Relaxed structures from a DFT study of V on Mo's site at the stacking fault on (110) in MoSi2 (I4/mmm)

They can include metastable forms and reference structures, such as a clean host or a free molecule. Learned potentials proposed many of the starting structures, and made any amorphous part.

A guest at one site (Mo43Si88V), relaxed in r2SCAN:
132
Lattice="9.035 0 0 4.4965 7.8366 0 -2.2587 0 24.8242" pbc="T T T"
Si 1.115 0.645 1.18
Si 5.632 0.645 1.179
Mo 3.383 1.959 1.177
Mo 7.9 1.959 1.177
Si 5.651 3.272 1.18
Si 10.169 3.272 1.179
Si 3.363 4.563 1.179
Si 7.88 4.563 1.18
Mo 5.631 5.877 1.177
Mo 10.149 5.877 1.177
Si 7.899 7.191 1.179
Si 12.417 7.191 1.18
Mo 0.001 0 3.443
Mo 4.518 -0.001 3.442
Si 2.269 1.314 3.448
Si 6.787 1.314 3.446
Si 4.497 2.604 3.449
Si 9.015 2.604 3.446
Mo 2.248 3.918 3.442
Mo 6.766 3.918 3.443
Si 4.518 5.232 3.446
Si 9.034 5.232 3.446
Si 6.745 6.522 3.446
Si 11.263 6.522 3.446
Si 1.117 0.646 5.72
Si 5.63 0.645 5.71
Mo 3.383 1.959 5.711
Mo 7.9 1.959 5.709
Si 5.65 3.271 5.72
Si 10.171 3.272 5.71
Si 3.362 4.561 5.71
Si 7.877 4.561 5.712
Mo 5.631 5.877 5.709
Mo 10.149 5.877 5.709
Si 7.901 7.193 5.71
Si 12.42 7.192 5.712
Si 2.286 1.318 8.01
Si 6.79 1.31 7.973
Si 4.481 2.599 8.011
Si 9.012 2.607 7.973
Mo 2.246 3.919 7.972
Mo 6.766 3.919 7.977
Si 4.518 5.23 7.97
Si 9.037 5.227 7.973
Si 6.745 6.524 7.97
Si 11.261 6.526 7.973
Mo 4.497 7.835 7.977
Mo 9.016 7.834 7.972
Si 1.178 0.66 10.217
Si 5.634 0.662 10.216
V 3.383 1.959 10.22
Mo 7.901 1.959 10.221
Si 1.133 3.255 10.216
Si 5.588 3.257 10.216
Si 3.396 4.527 10.216
Si 7.912 4.564 10.216
Mo 5.631 5.877 10.217
Mo 10.149 5.877 10.217
Si 3.35 7.19 10.215
Si 7.866 7.227 10.215
Si 7.921 0.643 12.425
Si 3.399 0.66 12.388
Mo 1.122 1.959 12.432
Mo 5.643 1.96 12.432
Si 3.366 3.259 12.387
Si 7.879 3.276 12.424
Si 5.653 4.563 12.426
Si 10.168 4.564 12.424
Mo 3.371 5.878 12.428
Mo 7.89 5.877 12.428
Si 5.609 7.192 12.425
Si 10.128 7.191 12.423
Mo 2.259 0.002 14.667
Mo 6.777 0 14.671
Si 0.012 1.313 14.676
Si 4.528 1.31 14.668
Si 2.238 2.609 14.668
Si 6.753 2.606 14.676
Mo 4.507 3.918 14.667
Mo 9.024 3.92 14.671
Si 2.261 5.229 14.672
Si 6.778 5.231 14.673
Si 4.483 6.525 14.673
Si 9.001 6.527 14.672
Si -1.147 0.645 16.938
Si 3.371 0.645 16.936
Mo 1.124 1.96 16.937
Mo 5.641 1.96 16.937
Si 3.394 3.274 16.936
Si 7.912 3.275 16.939
Si 1.102 4.563 16.938
Si 5.619 4.563 16.936
Mo 3.372 5.878 16.938
Mo 7.889 5.878 16.938
Si 5.643 7.193 16.936
Si 10.159 7.193 16.938
Mo 2.258 0 19.204
Mo 6.776 0 19.205
Si 0.01 1.315 19.203
Si 4.527 1.314 19.204
Si 2.238 2.605 19.204
Si 6.755 2.605 19.204
Mo 4.507 3.919 19.205
Mo 9.024 3.919 19.205
Si 2.258 5.233 19.204
Si 6.775 5.233 19.203
Si 4.486 6.523 19.203
Si 9.003 6.523 19.204
Si -1.144 0.646 21.47
Si 3.373 0.646 21.47
Mo 1.124 1.959 21.47
Mo 5.642 1.959 21.47
Si 3.392 3.273 21.47
Si 7.91 3.273 21.47
Si 1.104 4.564 21.47
Si 5.621 4.564 21.47
Mo 3.372 5.878 21.47
Mo 7.89 5.878 21.47
Si 5.641 7.191 21.47
Si 10.158 7.191 21.47
Mo 2.259 0 23.736
Mo 6.776 0 23.736
Si 0.01 1.314 23.737
Si 4.527 1.314 23.737
Si 2.239 2.605 23.737
Si 6.756 2.605 23.737
Mo 4.507 3.918 23.736
Mo 9.024 3.918 23.736
Si 2.258 5.232 23.737
Si 6.775 5.232 23.737
Si 4.487 6.523 23.737
Si 9.004 6.523 23.737

A guest at one site (Mo43Si88V), relaxed in r2SCAN:
132
Lattice="9.035 0 0 4.4965 7.8366 0 -2.2587 0 24.8242" pbc="T T T"
Si 1.114 0.645 1.184
Si 5.632 0.645 1.182
Mo 3.382 1.959 1.177
Mo 7.9 1.959 1.177
Si 5.651 3.272 1.182
Si 10.169 3.272 1.182
Si 3.363 4.564 1.182
Si 7.881 4.564 1.182
Mo 5.631 5.877 1.176
Mo 10.149 5.878 1.177
Si 7.899 7.191 1.182
Si 12.417 7.191 1.184
Mo 0 0 3.443
Mo 4.517 0 3.441
Si 6.786 1.313 3.446
Si 4.496 2.603 3.448
Si 9.015 2.603 3.446
Mo 2.248 3.918 3.441
Mo 6.766 3.918 3.442
Si 4.516 5.233 3.446
Si 9.036 5.233 3.448
Si 6.745 6.524 3.446
Si 2.264 1.311 3.456
Si 11.267 6.525 3.456
Si 1.098 0.637 5.746
Si 5.63 0.647 5.709
Mo 3.381 1.958 5.708
Mo 7.897 1.964 5.703
Si 5.651 3.273 5.711
Si 10.168 3.275 5.708
Si 3.363 4.561 5.708
Si 7.88 4.563 5.711
Mo 5.634 5.872 5.703
Mo 10.15 5.878 5.708
Si 7.902 7.189 5.709
Si 12.433 7.199 5.746
V 0 -0.001 7.979
Mo 4.517 -0.001 7.977
Si 2.242 1.296 7.965
Si 6.819 1.288 7.968
Si 4.495 2.606 7.966
Si 9.018 2.568 7.965
Mo 2.248 3.918 7.976
Mo 6.766 3.918 7.979
Si 9.037 5.229 7.966
Si 4.514 5.267 7.965
Si 6.713 6.547 7.968
Si 11.289 6.54 7.965
Si 1.133 0.642 10.175
Si 5.663 0.648 10.212
Mo 3.383 1.957 10.219
Mo 7.9 1.964 10.224
Si 1.1 3.274 10.208
Si 5.618 3.271 10.208
Si 3.396 4.562 10.209
Si 7.914 4.566 10.209
Mo 5.633 5.872 10.224
Mo 10.15 5.879 10.219
Si 3.364 7.194 10.175
Si 7.869 7.188 10.211
Si 3.403 0.645 12.423
Si 7.92 0.641 12.416
Mo 1.123 1.958 12.424
Mo 5.64 1.959 12.432
Si 3.361 3.272 12.423
Si 7.878 3.274 12.425
Si 5.653 4.563 12.425
Si 10.17 4.565 12.423
Mo 3.373 5.878 12.424
Mo 7.891 5.878 12.432
Si 5.611 7.195 12.416
Si 10.128 7.192 12.423
Mo 2.259 0.001 14.67
Mo 6.777 0 14.669
Si 0.012 1.312 14.672
Si 4.529 1.312 14.676
Si 2.235 2.606 14.674
Si 6.753 2.607 14.676
Mo 4.506 3.919 14.669
Mo 9.025 3.918 14.669
Si 2.262 5.231 14.673
Si 6.778 5.231 14.676
Si 4.484 6.526 14.672
Si 9.002 6.526 14.676
Si -1.146 0.645 16.94
Si 3.371 0.645 16.94
Mo 1.124 1.96 16.938
Mo 5.642 1.96 16.938
Si 3.394 3.274 16.94
Si 7.912 3.274 16.94
Si 1.102 4.563 16.94
Si 5.619 4.563 16.94
Mo 3.373 5.878 16.938
Mo 7.89 5.878 16.938
Si 5.643 7.193 16.94
Si 10.161 7.193 16.94
Mo 2.259 0 19.205
Mo 6.776 0 19.205
Si 0.01 1.314 19.206
Si 4.528 1.314 19.206
Si 2.238 2.604 19.206
Si 6.755 2.605 19.206
Mo 4.507 3.918 19.205
Mo 9.024 3.919 19.205
Si 2.259 5.233 19.206
Si 6.776 5.233 19.206
Si 4.486 6.523 19.206
Si 9.004 6.523 19.206
Si -1.144 0.646 21.473
Si 3.373 0.646 21.473
Mo 1.124 1.959 21.471
Mo 5.642 1.959 21.47
Si 3.392 3.273 21.473
Si 7.91 3.273 21.473
Si 1.104 4.564 21.473
Si 5.622 4.564 21.473
Mo 3.372 5.878 21.47
Mo 7.89 5.878 21.471
Si 5.641 7.191 21.473
Si 10.158 7.191 21.473
Mo 2.259 0 23.736
Mo 6.776 0 23.736
Si 0.009 1.314 23.74
Si 4.527 1.314 23.739
Si 2.238 2.605 23.74
Si 6.756 2.605 23.739
Mo 4.507 3.918 23.736
Mo 9.024 3.918 23.736
Si 2.258 5.232 23.739
Si 6.776 5.232 23.74
Si 4.487 6.523 23.739
Si 9.005 6.523 23.74

A guest at one site (Mo43Si88V), relaxed in r2SCAN:
132
Lattice="9.035 0 0 4.4965 7.8366 0 -2.2587 0 24.8242" pbc="T T T"
Si 1.119 0.648 1.192
Si 5.631 0.647 1.182
Mo 3.383 1.959 1.178
Mo 7.9 1.959 1.176
Si 5.646 3.27 1.192
Si 10.169 3.272 1.182
Si 3.363 4.563 1.182
Si 7.879 4.563 1.184
Mo 5.631 5.878 1.176
Mo 10.148 5.878 1.176
Si 7.898 7.192 1.182
Si 12.418 7.192 1.184
Mo 0.001 0.001 3.441
Si 6.786 1.311 3.445
Si 9.014 2.607 3.445
Mo 2.245 3.924 3.435
Mo 6.764 3.918 3.441
Si 4.515 5.234 3.445
Si 9.033 5.232 3.447
Si 6.747 6.521 3.445
Si 11.264 6.523 3.447
Mo 9.017 7.831 3.435
Si 2.283 1.322 3.483
Si 4.483 2.596 3.483
Si 1.142 0.661 5.703
Si 5.6 0.668 5.703
V 3.383 1.959 5.708
Mo 7.9 1.959 5.709
Si 5.624 3.257 5.703
Si 10.201 3.25 5.703
Si 3.366 4.524 5.704
Si 7.879 4.563 5.703
Mo 5.631 5.877 5.709
Mo 10.149 5.877 5.709
Si 7.897 7.231 5.704
Si 12.419 7.192 5.703
Si 2.286 1.319 7.922
Si 4.48 2.598 7.922
Mo 0.001 0 7.978
Si 6.789 1.308 7.961
Si 9.012 2.609 7.961
Mo 2.245 3.923 7.985
Mo 6.764 3.917 7.978
Si 4.517 5.231 7.96
Si 9.035 5.229 7.959
Si 6.745 6.523 7.961
Si 11.262 6.525 7.959
Mo 9.017 7.83 7.985
Si 1.152 0.65 10.198
Si 5.664 0.647 10.21
Mo 3.383 1.959 10.217
Mo 7.901 1.959 10.219
Si 1.102 3.271 10.209
Si 5.614 3.268 10.198
Si 3.396 4.564 10.209
Si 7.91 4.564 10.208
Mo 5.632 5.877 10.219
Mo 10.149 5.877 10.219
Si 3.353 7.19 10.208
Si 7.866 7.19 10.209
Si 3.403 0.646 12.424
Si 7.922 0.645 12.425
Mo 1.124 1.959 12.428
Mo 5.641 1.959 12.428
Si 3.363 3.272 12.423
Si 7.879 3.273 12.425
Si 5.652 4.562 12.423
Si 10.17 4.564 12.425
Mo 3.372 5.877 12.428
Mo 7.89 5.877 12.428
Si 5.61 7.193 12.423
Si 10.128 7.191 12.425
Mo 2.259 0 14.669
Mo 6.777 0 14.67
Si 0.013 1.312 14.677
Si 4.53 1.312 14.677
Si 2.236 2.607 14.677
Si 6.753 2.607 14.677
Mo 4.507 3.919 14.67
Mo 9.025 3.919 14.669
Si 2.261 5.23 14.677
Si 6.778 5.23 14.677
Si 4.485 6.525 14.677
Si 9.001 6.525 14.678
Si -1.146 0.644 16.943
Si 3.371 0.644 16.943
Mo 1.124 1.959 16.938
Mo 5.642 1.959 16.938
Si 3.395 3.274 16.943
Si 7.912 3.274 16.943
Si 1.102 4.563 16.943
Si 5.619 4.563 16.943
Mo 3.372 5.878 16.938
Mo 7.89 5.878 16.938
Si 5.643 7.193 16.943
Si 10.16 7.193 16.943
Mo 2.259 0 19.205
Mo 6.776 0 19.205
Si 0.01 1.314 19.209
Si 4.528 1.314 19.209
Si 2.238 2.604 19.209
Si 6.755 2.604 19.209
Mo 4.507 3.918 19.205
Mo 9.024 3.919 19.205
Si 2.259 5.233 19.209
Si 6.776 5.233 19.209
Si 4.486 6.523 19.209
Si 9.003 6.523 19.209
Si -1.144 0.646 21.476
Si 3.373 0.646 21.475
Mo 1.124 1.959 21.471
Mo 5.641 1.959 21.471
Si 3.392 3.273 21.476
Si 7.91 3.273 21.475
Si 1.104 4.564 21.475
Si 5.621 4.564 21.476
Mo 3.372 5.878 21.471
Mo 7.89 5.878 21.471
Si 5.641 7.192 21.475
Si 10.158 7.192 21.476
Mo 2.259 0 23.735
Mo 6.777 0.001 23.737
Si 0.01 1.314 23.745
Si 4.527 1.314 23.742
Si 2.238 2.605 23.744
Si 6.756 2.605 23.742
Mo 4.506 3.918 23.737
Mo 9.024 3.919 23.735
Si 2.258 5.232 23.742
Si 6.775 5.232 23.742
Si 4.487 6.523 23.742
Si 9.004 6.523 23.742

A guest at one site (Mo43Si88V), relaxed in r2SCAN:
132
Lattice="9.035 0 0 4.4965 7.8366 0 -2.2587 0 24.8242" pbc="T T T"
Si 1.144 0.662 1.176
Si 5.601 0.669 1.176
V 3.383 1.959 1.177
Mo 7.9 1.959 1.176
Si 10.2 3.249 1.176
Si 5.622 3.256 1.176
Si 3.368 4.525 1.176
Si 7.881 4.564 1.176
Mo 5.631 5.877 1.176
Mo 10.149 5.877 1.177
Si 7.895 7.229 1.176
Si 12.416 7.19 1.175
Mo 0.002 0.001 3.443
Si 2.284 1.322 3.396
Si 6.787 1.31 3.434
Si 4.483 2.596 3.396
Si 9.014 2.607 3.434
Mo 2.245 3.924 3.449
Mo 6.764 3.917 3.443
Si 4.515 5.233 3.434
Si 9.034 5.231 3.432
Si 6.748 6.521 3.434
Si 11.264 6.523 3.432
Mo 9.017 7.831 3.449
Si 1.117 0.647 5.686
Si 5.63 0.645 5.697
Mo 3.383 1.959 5.708
Mo 7.9 1.959 5.709
Si 5.649 3.271 5.687
Si 10.171 3.272 5.697
Si 3.362 4.561 5.697
Si 7.877 4.561 5.695
Mo 5.631 5.877 5.709
Mo 10.149 5.877 5.71
Si 7.901 7.193 5.697
Si 12.42 7.193 5.695
Mo 0 0 7.977
Si 2.271 1.311 7.958
Si 6.789 1.311 7.96
Si 4.495 2.606 7.958
Si 9.012 2.606 7.96
Mo 2.248 3.918 7.978
Mo 6.765 3.917 7.977
Si 4.52 5.229 7.96
Si 9.037 5.229 7.96
Si 6.743 6.525 7.96
Si 11.261 6.525 7.96
Mo 9.014 7.836 7.978
Si 1.146 0.647 10.212
Si 5.663 0.647 10.213
Mo 3.383 1.959 10.218
Mo 7.901 1.959 10.218
Si 1.103 3.271 10.212
Si 5.62 3.271 10.211
Si 3.394 4.565 10.213
Si 7.911 4.565 10.212
Mo 5.631 5.877 10.218
Mo 10.149 5.877 10.218
Si 3.352 7.19 10.211
Si 7.868 7.19 10.212
Si 3.404 0.646 12.43
Si 7.921 0.646 12.43
Mo 1.124 1.959 12.429
Mo 5.641 1.959 12.429
Si 3.362 3.272 12.429
Si 7.879 3.272 12.429
Si 5.652 4.565 12.43
Si 10.169 4.565 12.43
Mo 3.372 5.877 12.429
Mo 7.889 5.878 12.429
Si 5.61 7.191 12.429
Si 10.127 7.19 12.43
Mo 2.259 0.001 14.67
Mo 6.776 0.001 14.67
Si 0.012 1.312 14.682
Si 4.53 1.312 14.682
Si 2.236 2.607 14.683
Si 6.753 2.607 14.682
Mo 4.507 3.919 14.67
Mo 9.025 3.919 14.67
Si 2.261 5.23 14.682
Si 6.778 5.23 14.682
Si 4.484 6.526 14.682
Si 9.001 6.525 14.682
Si -1.146 0.645 16.948
Si 3.371 0.645 16.948
Mo 1.124 1.96 16.939
Mo 5.641 1.96 16.939
Si 3.394 3.274 16.948
Si 7.912 3.274 16.948
Si 1.102 4.563 16.948
Si 5.619 4.563 16.948
Mo 3.372 5.878 16.939
Mo 7.89 5.878 16.939
Si 5.643 7.193 16.948
Si 10.16 7.193 16.948
Mo 2.259 0 19.205
Mo 6.776 0.001 19.206
Si 0.01 1.315 19.216
Si 4.527 1.315 19.213
Si 2.237 2.604 19.216
Si 6.755 2.604 19.214
Mo 4.506 3.918 19.206
Mo 9.024 3.919 19.205
Si 2.259 5.232 19.213
Si 6.776 5.233 19.213
Si 4.486 6.523 19.214
Si 9.004 6.523 19.214
Si -1.14 0.649 21.488
Si 3.373 0.647 21.478
Mo 1.124 1.959 21.471
Mo 5.642 1.959 21.47
Si 3.388 3.27 21.488
Si 7.91 3.272 21.478
Si 1.105 4.563 21.478
Si 5.62 4.563 21.48
Mo 3.372 5.878 21.47
Mo 7.89 5.878 21.469
Si 5.64 7.192 21.478
Si 10.159 7.192 21.479
Mo 6.778 0.001 23.735
Si 4.527 1.311 23.741
Si 6.756 2.608 23.741
Mo 4.505 3.917 23.735
Mo 9.021 3.924 23.728
Si 2.255 5.234 23.741
Si 6.774 5.231 23.743
Si 4.49 6.521 23.741
Si 9.006 6.524 23.743
Mo 6.758 7.831 23.729
Si 0.024 1.322 23.78
Si 2.224 2.596 23.779

A guest at one site (Mo43Si88V), relaxed in r2SCAN:
132
Lattice="9.035 0 0 4.4965 7.8366 0 -2.2587 0 24.8242" pbc="T T T"
Si 5.618 0.637 1.132
Si 7.914 7.199 1.132
Si 1.114 0.649 1.17
Mo 3.38 1.965 1.184
Mo 7.899 1.958 1.177
Si 5.648 3.274 1.17
Si 10.167 3.272 1.168
Si 3.364 4.565 1.168
Si 7.883 4.562 1.17
Mo 5.633 5.878 1.178
Mo 10.152 5.872 1.184
Si 12.417 7.188 1.17
Mo 0 0 3.443
Mo 4.518 0 3.441
Si 2.27 1.313 3.433
Si 6.782 1.311 3.423
Si 4.497 2.603 3.433
Si 9.013 2.604 3.432
Mo 2.248 3.918 3.443
Mo 6.766 3.918 3.443
Si 4.519 5.233 3.432
Si 9.034 5.233 3.433
Si 6.75 6.525 3.423
Si 11.262 6.524 3.433
Si 1.113 0.644 5.697
Si 5.63 0.644 5.694
Mo 3.383 1.959 5.709
Mo 7.9 1.959 5.708
Si 5.653 3.274 5.697
Si 10.171 3.274 5.697
Si 3.361 4.563 5.697
Si 7.878 4.563 5.697
Mo 5.632 5.878 5.708
Mo 10.149 5.877 5.709
Si 7.902 7.192 5.694
Si 12.419 7.192 5.697
Mo 0 0 7.977
Mo 4.517 -0.001 7.977
Si 2.271 1.311 7.963
Si 6.788 1.311 7.962
Si 4.495 2.606 7.963
Si 9.012 2.606 7.962
Mo 2.248 3.918 7.977
Mo 6.766 3.918 7.977
Si 4.52 5.23 7.962
Si 9.037 5.23 7.963
Si 6.743 6.525 7.962
Si 11.26 6.525 7.963
Si 1.145 0.646 10.215
Si 5.663 0.646 10.215
Mo 3.383 1.959 10.218
Mo 7.9 1.959 10.218
Si 1.103 3.272 10.214
Si 5.621 3.271 10.215
Si 3.393 4.565 10.215
Si 7.911 4.565 10.215
Mo 5.631 5.877 10.218
Mo 10.149 5.877 10.218
Si 3.351 7.19 10.215
Si 7.869 7.19 10.214
Si 3.404 0.647 12.433
Si 7.921 0.647 12.433
Mo 1.124 1.959 12.429
Mo 5.641 1.959 12.429
Si 3.362 3.272 12.432
Si 7.879 3.272 12.432
Si 5.652 4.565 12.433
Si 10.17 4.565 12.433
Mo 3.372 5.878 12.429
Mo 7.89 5.878 12.429
Si 5.61 7.19 12.432
Si 10.127 7.19 12.432
Mo 2.259 0.001 14.67
Mo 6.776 0 14.67
Si 0.012 1.312 14.684
Si 4.529 1.312 14.685
Si 2.236 2.607 14.685
Si 6.753 2.607 14.685
Mo 4.507 3.919 14.67
Mo 9.025 3.919 14.67
Si 2.261 5.23 14.685
Si 6.778 5.23 14.684
Si 4.484 6.526 14.685
Si 9.001 6.525 14.685
Si -1.146 0.644 16.95
Mo 1.124 1.959 16.938
Mo 5.641 1.959 16.939
Si 7.911 3.274 16.95
Si 1.102 4.563 16.95
Mo 3.373 5.878 16.939
Mo 7.89 5.877 16.938
Si 3.371 0.644 16.953
Si 3.394 3.274 16.95
Si 5.619 4.563 16.95
Si 5.643 7.193 16.953
Si 10.16 7.193 16.95
Mo 2.259 0 19.206
Mo 6.776 0 19.204
Si 0.011 1.313 19.214
Si 4.523 1.311 19.224
Si 2.238 2.603 19.214
Si 6.754 2.604 19.216
Mo 4.507 3.918 19.204
Mo 9.024 3.918 19.204
Si 2.26 5.233 19.215
Si 6.775 5.233 19.214
Si 4.491 6.525 19.224
Si 9.003 6.524 19.214
Si -1.144 0.649 21.477
Si 3.359 0.637 21.515
Mo 1.121 1.965 21.463
Mo 5.64 1.958 21.47
Si 3.39 3.274 21.477
Si 7.909 3.272 21.479
Si 1.105 4.565 21.479
Si 5.624 4.562 21.477
Mo 3.374 5.878 21.47
Mo 7.893 5.872 21.463
Si 5.655 7.199 21.515
Si 10.158 7.188 21.477
V 2.259 0 23.736
Mo 6.776 0 23.736
Si 0.041 1.29 23.736
Si 4.498 1.297 23.736
Si 2.243 2.566 23.736
Si 6.757 2.605 23.736
Mo 4.507 3.918 23.736
Mo 9.024 3.918 23.736
Si 2.257 5.232 23.736
Si 6.771 5.27 23.736
Si 4.516 6.54 23.736
Si 8.973 6.546 23.736
